Relaxed structures: P63/mmc Tc(10-10) on P21/c HfO2(11-1)

7 cells of Tc(10-10) on 2 of HfO2(11-1), with [2-42-3] along [1-10]; the film is strained by +4.2% and −0.1% in the plane and −1.8% along its normal. The learned potential PET-MAD placed the film on the substrate, for up to three pairs of terminations. DFT then relaxed up to 6 Å on each side of the interface, with the rest of the substrate held and the rest of the film rigid, and the same atoms of each slab alone.

The interface (Hf48O96Tc70), relaxed in r2SCAN+rVV10:
214
Lattice="3.2166 6.506 0 -10.1857 6.506 0 0 0 43.2" pbc="T T F"
O -2.346 2.137 6.928
O -5.831 8.643 6.928
O -8.792 7.81 7.374
O -2.091 7.81 7.374
O -0.615 4.485 7.473
O -4.1 10.991 7.473
Hf -0.604 2.254 7.823
Hf -4.089 8.76 7.823
O -4.238 6.662 7.877
O 2.463 6.662 7.877
O -3.623 4.288 8.036
O -7.108 10.794 8.036
Hf -8.944 5.872 8.097
Hf -2.243 5.872 8.097
Hf -5.545 5.16 8.383
Hf 1.156 5.16 8.383
Hf -7.198 8.75 8.358
Hf -0.497 8.75 8.358
O -6.986 6.612 8.881
O -0.285 6.612 8.881
O 1.008 3.191 9.086
O -2.477 9.697 9.086
O -1.789 2.402 9.418
O -5.273 8.909 9.418
O -9.183 6.134 10.058
O -2.482 6.134 10.058
O -5.246 5.437 10.441
O 1.455 5.437 10.441
O -7.448 8.526 10.658
O -0.747 8.526 10.658
Hf -7.233 6.36 10.982
Hf -0.532 6.36 10.982
O -0.708 4.32 11.137
O -4.193 10.826 11.137
Hf 1.229 3.392 11.222
Hf -2.256 9.898 11.222
Hf -2.015 2.76 11.411
Hf -5.5 9.266 11.411
O -0.074 1.845 11.525
O -3.559 8.351 11.525
Hf -3.758 6.339 11.688
Hf 2.943 6.339 11.688
O -3.512 4.167 11.987
O -6.997 10.673 11.987
O -5.734 7.249 12.195
O 0.967 7.249 12.195
O -8.524 6.458 12.566
O -1.823 6.458 12.566
O -5.683 3.814 13.235
O 1.018 3.814 13.235
O -1.771 3.023 13.606
O -5.256 9.529 13.606
O -3.992 6.116 13.814
O 2.709 6.116 13.814
Hf -3.745 3.932 14.124
Hf -7.23 10.438 14.124
O -7.425 8.414 14.264
O -0.724 8.414 14.264
Hf -5.487 7.525 14.384
Hf 1.214 7.525 14.384
Hf -8.719 6.856 14.556
Hf -2.018 6.856 14.556
O -6.781 5.967 14.675
O -0.08 5.967 14.675
Hf -0.276 3.943 14.815
Hf -3.76 10.449 14.815
O -0.029 1.759 15.125
O -3.513 8.265 15.125
O -2.25 4.853 15.334
O -5.734 11.358 15.334
O -5.039 4.062 15.704
O 1.662 4.062 15.704
O -2.198 1.417 16.373
O -5.683 7.923 16.373
O -8.472 7.132 16.744
O -1.771 7.132 16.744
O -0.507 3.719 16.953
O -3.992 10.225 16.953
Hf -0.261 1.535 17.262
Hf -3.745 8.041 17.262
O -3.94 6.017 17.403
O 2.761 6.017 17.403
Hf -2.003 5.129 17.522
Hf -5.487 11.635 17.522
Hf -5.234 4.459 17.694
Hf 1.467 4.459 17.694
O -3.297 3.57 17.813
O -6.781 10.076 17.813
Hf -6.977 8.052 17.954
Hf -0.276 8.052 17.954
O -6.73 5.868 18.263
O -0.029 5.868 18.263
O -8.951 8.962 18.472
O -2.25 8.962 18.472
O -1.554 1.665 18.843
O -5.039 8.171 18.843
O -2.198 5.526 19.512
O -5.683 12.032 19.512
O 1.736 4.723 19.885
O -5.011 4.755 19.888
O -7.199 7.829 20.099
O -0.518 7.823 20.09
Hf -6.97 5.65 20.433
Hf -0.253 5.641 20.389
O -3.965 10.133 20.54
O -0.439 3.618 20.559
Hf -8.7 9.235 20.662
Hf -2.02 9.244 20.66
Hf -1.756 2.057 20.831
Hf -5.225 8.549 20.838
O 0.2 1.172 20.915
O -3.306 7.675 20.957
Hf -3.51 5.647 21.089
Hf -6.969 12.184 21.101
O -3.27 3.466 21.372
O -6.691 9.982 21.413
O 1.257 6.552 21.578
O -5.492 6.564 21.697
O -1.578 5.748 21.931
O -8.221 5.855 22.07
O -2.262 9.713 22.628
O 1.358 3.011 22.683
O -1.499 2.294 22.951
O -4.999 8.803 23.052
O -3.738 5.42 23.219
O -7.22 11.919 23.226
Hf -3.531 3.185 23.508
Hf -6.906 9.774 23.503
O -0.452 7.673 23.591
Hf 1.465 6.82 23.815
Hf -1.744 6.105 23.902
Hf -5.088 6.851 23.914
O 0.221 5.237 23.966
Hf -8.502 6.192 24.086
O -7.105 7.789 24.093
Hf -0.04 3.197 24.198
Hf -3.491 9.758 24.306
O -6.48 5.372 24.362
O 0.18 1.103 24.501
O -1.956 4.118 24.536
O -3.157 7.576 24.514
O -5.455 10.711 24.689
O -4.778 3.287 25.051
O -8.222 9.916 25.25
Tc -7.077 8.41 26.313
Tc -0.952 1.154 26.462
Tc -6.305 5.84 26.523
Tc -7.468 11.45 26.499
Tc -1.588 4.113 26.554
Tc -2.263 6.988 26.564
Tc -2.357 9.686 26.958
Tc -5.082 10.552 27.112
Tc 0.778 3.136 27.213
Tc 0.195 5.868 27.176
Tc -8.786 6.767 27.227
Tc -4.674 7.918 27.164
Tc -0.071 8.545 27.161
Tc -3.97 5.218 27.264
Tc -1.391 2.606 28.729
Tc 2.299 6.311 28.72
Tc -7.241 10.079 28.685
Tc -6.343 4.596 28.847
Tc -1.858 5.408 28.807
Tc -6.706 7.359 28.772
Tc -2.543 8.129 28.863
Tc -3.883 3.55 29.376
Tc -0.068 7.278 29.432
Tc -9.143 8.222 29.443
Tc 0.518 4.471 29.457
Tc -4.364 6.358 29.482
Tc -4.908 9.179 29.486
Tc -5.462 11.971 29.454
Tc -1.043 1.256 31.062
Tc -1.628 4.019 31.064
Tc -6.437 5.948 31.121
Tc -2.107 6.824 31.129
Tc -6.972 8.714 31.081
Tc -2.648 9.65 31.108
Tc -7.494 11.48 31.072
Tc 0.792 3.115 31.779
Tc -4.033 4.974 31.779
Tc 0.256 5.903 31.779
Tc -8.857 6.833 31.779
Tc -4.569 7.762 31.779
Tc -0.28 8.691 31.779
Tc -5.105 10.55 31.779
Tc -1.359 2.648 33.408
Tc -6.183 4.506 33.408
Tc -1.895 5.436 33.408
Tc 2.394 6.365 33.408
Tc -6.719 7.295 33.408
Tc -2.431 8.224 33.408
Tc -7.256 10.083 33.408
Tc -3.757 3.585 34.143
Tc 0.532 4.514 34.143
Tc -4.293 6.373 34.143
Tc -0.004 7.303 34.143
Tc -9.118 8.232 34.143
Tc -4.829 9.161 34.143
Tc -5.365 11.95 34.143
Tc -1.084 1.255 35.718
Tc -1.62 4.043 35.718
Tc -6.445 5.902 35.718
Tc -2.156 6.831 35.718
Tc -6.981 8.69 35.718
Tc -2.692 9.62 35.718
Tc -7.517 11.479 35.718
Tc 0.792 3.114 36.301
Tc -4.033 4.972 36.301
Tc 0.256 5.902 36.301
Tc -8.857 6.831 36.301
Tc -4.569 7.761 36.301
Tc -0.28 8.69 36.301
Tc -5.105 10.549 36.301

The strained slab of P63/mmc Tc(10-10) alone (Tc70), relaxed in r2SCAN+rVV10:
70
Lattice="3.2166 6.506 0 -10.1857 6.506 0 0 0 23.04" pbc="T T F"
Tc -1.023 1.185 6.615
Tc -1.558 3.973 6.615
Tc -6.383 5.832 6.616
Tc -2.095 6.761 6.615
Tc -6.919 8.62 6.615
Tc -2.63 9.55 6.615
Tc -7.456 11.408 6.615
Tc 0.857 3.053 7.279
Tc -3.968 4.911 7.279
Tc 0.32 5.841 7.28
Tc -8.794 6.769 7.279
Tc -4.504 7.699 7.279
Tc -0.217 8.628 7.279
Tc -5.041 10.487 7.279
Tc -1.295 2.582 8.819
Tc -6.12 4.44 8.819
Tc -1.831 5.37 8.82
Tc 2.458 6.299 8.82
Tc -6.655 7.229 8.819
Tc -2.367 8.158 8.82
Tc -7.192 10.018 8.82
Tc -3.702 3.514 9.541
Tc 0.587 4.443 9.541
Tc -4.238 6.302 9.541
Tc 0.051 7.231 9.542
Tc -9.063 8.161 9.541
Tc -4.774 9.09 9.541
Tc -5.31 11.879 9.541
Tc -1.022 1.187 11.166
Tc -1.558 3.975 11.166
Tc -6.383 5.834 11.166
Tc -2.095 6.764 11.166
Tc -6.919 8.623 11.166
Tc -2.63 9.552 11.166
Tc -7.455 11.411 11.166
Tc 0.856 3.048 11.871
Tc -3.969 4.907 11.871
Tc 0.32 5.836 11.871
Tc -8.794 6.766 11.871
Tc -4.505 7.695 11.871
Tc -0.216 8.625 11.871
Tc -5.041 10.484 11.871
Tc -1.295 2.581 13.5
Tc -6.12 4.44 13.5
Tc -1.831 5.369 13.5
Tc 2.458 6.299 13.5
Tc -6.656 7.228 13.5
Tc -2.367 8.157 13.5
Tc -7.192 10.016 13.5
Tc -3.693 3.518 14.235
Tc 0.596 4.448 14.235
Tc -4.229 6.306 14.235
Tc 0.06 7.236 14.235
Tc -9.054 8.165 14.235
Tc -4.765 9.095 14.235
Tc -5.301 11.883 14.235
Tc -1.02 1.188 15.809
Tc -1.556 3.976 15.809
Tc -6.381 5.835 15.809
Tc -2.092 6.765 15.809
Tc -6.917 8.623 15.809
Tc -2.628 9.553 15.809
Tc -7.453 11.412 15.809
Tc 0.856 3.047 16.392
Tc -3.969 4.906 16.392
Tc 0.32 5.835 16.392
Tc -8.794 6.765 16.392
Tc -4.505 7.694 16.392
Tc -0.216 8.623 16.392
Tc -5.041 10.482 16.392
